Relaxed structures from a DFT study of NH2NH adsorbed on Ir(111)

They can include metastable forms and reference structures, such as a clean host or a free molecule. Learned potentials proposed many of the starting structures, and made any amorphous part.

A slab (H3Ir96N2), relaxed in rev-vdW-DF2 with the first 64 atoms held:
101
Lattice="10.9144 0 0 -5.4572 9.4522 0 0 0 27.5" pbc="T T F"
Ir 1.364 0.788 6
Ir 4.093 0.788 6
Ir 6.822 0.788 6
Ir 9.55 0.788 6
Ir 0 3.151 6
Ir 2.729 3.151 6
Ir 5.457 3.151 6
Ir 8.186 3.151 6
Ir -1.364 5.514 6
Ir 1.364 5.514 6
Ir 4.093 5.514 6
Ir 6.822 5.514 6
Ir -2.729 7.877 6
Ir 0 7.877 6
Ir 2.729 7.877 6
Ir 5.457 7.877 6
Ir 0 0 8.228
Ir 2.729 0 8.228
Ir 5.457 0 8.228
Ir 8.186 0 8.228
Ir -1.364 2.363 8.228
Ir 1.364 2.363 8.228
Ir 4.093 2.363 8.228
Ir 6.822 2.363 8.228
Ir -2.729 4.726 8.228
Ir 0 4.726 8.228
Ir 2.729 4.726 8.228
Ir 5.457 4.726 8.228
Ir -4.093 7.089 8.228
Ir -1.364 7.089 8.228
Ir 1.364 7.089 8.228
Ir 4.093 7.089 8.228
Ir 0 1.575 10.456
Ir 2.729 1.575 10.456
Ir 5.457 1.575 10.456
Ir 8.186 1.575 10.456
Ir -1.364 3.938 10.456
Ir 1.364 3.938 10.456
Ir 4.093 3.938 10.456
Ir 6.822 3.938 10.456
Ir -2.729 6.301 10.456
Ir 0 6.301 10.456
Ir 2.729 6.301 10.456
Ir 5.457 6.301 10.456
Ir -4.093 8.665 10.456
Ir -1.364 8.665 10.456
Ir 1.364 8.665 10.456
Ir 4.093 8.665 10.456
Ir 1.364 0.788 12.684
Ir 4.093 0.788 12.684
Ir 6.822 0.788 12.684
Ir 9.55 0.788 12.684
Ir 0 3.151 12.684
Ir 2.729 3.151 12.684
Ir 5.457 3.151 12.684
Ir 8.186 3.151 12.684
Ir -1.364 5.514 12.684
Ir 1.364 5.514 12.684
Ir 4.093 5.514 12.684
Ir 6.822 5.514 12.684
Ir -2.729 7.877 12.684
Ir 0 7.877 12.684
Ir 2.729 7.877 12.684
Ir 5.457 7.877 12.684
Ir 5.466 0.026 14.935
Ir -1.363 2.362 14.9
Ir 1.366 2.362 14.894
Ir 4.099 2.362 14.895
Ir 6.824 2.362 14.906
Ir 0.007 4.728 14.897
Ir 2.756 4.712 14.935
Ir 5.463 4.72 14.909
Ir 8.176 4.713 14.929
Ir -4.09 7.083 14.899
Ir -1.356 7.088 14.892
Ir 1.371 7.089 14.907
Ir 4.096 7.084 14.898
Ir -5.454 9.448 14.896
Ir -2.722 9.449 14.897
Ir 2.73 9.451 14.898
Ir 2.681 1.539 17.069
Ir 8.226 1.547 17.081
Ir 0.004 1.568 17.082
Ir -1.329 3.935 17.082
Ir 1.362 3.932 17.082
Ir 6.896 3.963 17.122
Ir -2.707 6.31 17.081
Ir 0.01 6.298 17.081
Ir 2.745 6.296 17.085
Ir 5.463 6.329 17.079
Ir -4.082 8.649 17.083
Ir -1.357 8.648 17.081
Ir 1.378 8.658 17.086
Ir 4.101 8.654 17.084
Ir 5.436 1.549 17.159
Ir 4.069 3.915 17.164
N 5.003 2.876 18.737
N 6.219 3.575 19.117
H 4.458 2.564 19.55
H 6.85 2.956 19.645
H 6.002 4.434 19.641

A slab (H3Ir96N2), relaxed in rev-vdW-DF2 with the first 64 atoms held:
101
Lattice="10.9144 0 0 -5.4572 9.4522 0 0 0 27.5" pbc="T T F"
Ir 1.364 0.788 6
Ir 4.093 0.788 6
Ir 6.822 0.788 6
Ir 9.55 0.788 6
Ir 0 3.151 6
Ir 2.729 3.151 6
Ir 5.457 3.151 6
Ir 8.186 3.151 6
Ir -1.364 5.514 6
Ir 1.364 5.514 6
Ir 4.093 5.514 6
Ir 6.822 5.514 6
Ir -2.729 7.877 6
Ir 0 7.877 6
Ir 2.729 7.877 6
Ir 5.457 7.877 6
Ir 0 0 8.228
Ir 2.729 0 8.228
Ir 5.457 0 8.228
Ir 8.186 0 8.228
Ir -1.364 2.363 8.228
Ir 1.364 2.363 8.228
Ir 4.093 2.363 8.228
Ir 6.822 2.363 8.228
Ir -2.729 4.726 8.228
Ir 0 4.726 8.228
Ir 2.729 4.726 8.228
Ir 5.457 4.726 8.228
Ir -4.093 7.089 8.228
Ir -1.364 7.089 8.228
Ir 1.364 7.089 8.228
Ir 4.093 7.089 8.228
Ir 0 1.575 10.456
Ir 2.729 1.575 10.456
Ir 5.457 1.575 10.456
Ir 8.186 1.575 10.456
Ir -1.364 3.938 10.456
Ir 1.364 3.938 10.456
Ir 4.093 3.938 10.456
Ir 6.822 3.938 10.456
Ir -2.729 6.301 10.456
Ir 0 6.301 10.456
Ir 2.729 6.301 10.456
Ir 5.457 6.301 10.456
Ir -4.093 8.665 10.456
Ir -1.364 8.665 10.456
Ir 1.364 8.665 10.456
Ir 4.093 8.665 10.456
Ir 1.364 0.788 12.684
Ir 4.093 0.788 12.684
Ir 6.822 0.788 12.684
Ir 9.55 0.788 12.684
Ir 0 3.151 12.684
Ir 2.729 3.151 12.684
Ir 5.457 3.151 12.684
Ir 8.186 3.151 12.684
Ir -1.364 5.514 12.684
Ir 1.364 5.514 12.684
Ir 4.093 5.514 12.684
Ir 6.822 5.514 12.684
Ir -2.729 7.877 12.684
Ir 0 7.877 12.684
Ir 2.729 7.877 12.684
Ir 5.457 7.877 12.684
Ir 2.736 0.017 14.928
Ir 5.461 0.001 14.901
Ir -1.359 2.364 14.892
Ir 1.363 2.358 14.902
Ir 4.084 2.356 14.913
Ir 6.824 2.362 14.899
Ir -2.715 4.728 14.897
Ir 0.022 4.713 14.927
Ir 2.712 4.705 14.935
Ir 5.462 4.723 14.89
Ir -4.079 7.093 14.894
Ir -1.355 7.088 14.906
Ir 1.372 7.082 14.9
Ir 4.098 7.082 14.897
Ir -5.447 9.449 14.897
Ir 2.733 9.447 14.896
Ir -0.036 1.548 17.063
Ir 5.491 1.572 17.086
Ir 8.195 1.568 17.079
Ir -1.356 3.927 17.08
Ir 6.854 3.934 17.082
Ir 4.163 3.96 17.059
Ir -2.714 6.298 17.082
Ir 0.016 6.306 17.082
Ir 2.752 6.32 17.082
Ir 5.483 6.299 17.079
Ir -1.339 8.648 17.086
Ir -4.084 8.652 17.079
Ir 1.378 8.66 17.085
Ir 4.108 8.653 17.084
Ir 2.745 1.567 17.153
Ir 1.397 3.938 17.206
N 1.822 3.471 19.143
N 2.419 2.146 19.179
H 2.526 4.118 19.525
H 1.736 1.497 19.589
H 3.288 2.13 19.728
